Relaxed structures from a DFT study of the aqueous cleavage of the Si-O bond of Si(NH2)2(OH)-OSiH3 (a cluster model of silicon oxynitride) by OH⁻; 3 further explicit waters

They can include metastable forms and fragments. Learned potentials proposed many of the starting structures.

The reactants' complex (15 H, 2 N, 6 O and 2 Si atoms, charge -1, singlet), relaxed in B3LYP-D4 in a continuum of water:
25
pbc="F F F"
N 1.739 1.155 0.441
Si 0.152 0.923 -0.225
N -0.701 2.366 0.162
O -0.417 -0.483 0.292
O 0.167 0.929 -1.895
Si 0.017 -0.131 -3.137
O -2.819 -1.309 -0.446
O 1.209 1.232 3.261
O -0.716 -0.808 2.889
O 1.077 -2.64 -0.075
H 2.249 1.987 0.144
H 2.369 0.353 0.401
H -1.554 2.579 -0.352
H -0.823 2.604 1.145
H -2.799 -1.342 -1.413
H -1.355 -0.701 -3.19
H 0.985 -1.252 -3.004
H 0.288 0.595 -4.401
H -1.904 -0.985 -0.187
H 0.539 0.513 3.277
H 1.457 1.275 2.302
H -0.365 -1.687 3.094
H -0.607 -0.709 1.89
H 1.302 -2.644 -1.017
H 0.512 -1.819 0.045

The products' complex (15 H, 2 N, 6 O and 2 Si atoms, charge -1, singlet), relaxed in B3LYP-D4 in a continuum of water:
25
pbc="F F F"
N 3.413 -0.725 -0.024
Si 1.72 -0.56 -0.053
N 1.081 -0.954 1.671
O 1.403 1.039 -0.137
O -1.103 1.59 -0.323
Si -1.752 3.063 -0.313
O 0.947 -1.553 -1.003
O -0.911 -0.082 -2.453
O -1.292 -2.706 -0.202
O -1.725 -0.394 1.34
H 3.847 -1.641 -0.102
H 4.002 -0.076 0.494
H 0.057 -0.749 1.726
H 1.204 -1.942 1.92
H 0.42 1.311 -0.2
H -2.29 3.471 -1.65
H -2.896 3.184 0.645
H -0.772 4.126 0.077
H 1.544 -0.403 2.403
H -1.076 0.585 -1.737
H -0.228 -0.662 -2.037
H -0.432 -2.301 -0.535
H -1.85 -2.796 -0.988
H -1.562 0.369 0.713
H -1.749 -1.195 0.77

An intermediate (15 H, 2 N, 6 O and 2 Si atoms, charge -1, singlet), relaxed in B3LYP-D4 in a continuum of water:
25
pbc="F F F"
N 1.58 0.222 0.086
Si 0.064 0.699 0.87
N -1.379 0.976 -0.111
O -0.017 0.809 2.566
O -0.4 -1.047 0.993
Si -0.675 -2.016 2.268
O 0.523 2.423 0.798
O -0.699 -2.226 -1.474
O 1.789 0.558 -2.646
O -0.974 0.296 -2.792
H 1.853 -0.752 0.211
H 2.376 0.818 0.31
H -1.739 1.928 -0.112
H -2.147 0.323 0.034
H 0.2 1.696 2.884
H -1.836 -1.588 3.096
H 0.501 -2.149 3.173
H -0.985 -3.378 1.749
H 0.686 2.739 -0.101
H -0.825 -1.443 -2.052
H -0.581 -1.827 -0.578
H 2.123 1.459 -2.771
H 1.697 0.452 -1.646
H -0.006 0.431 -2.906
H -1.128 0.599 -1.85
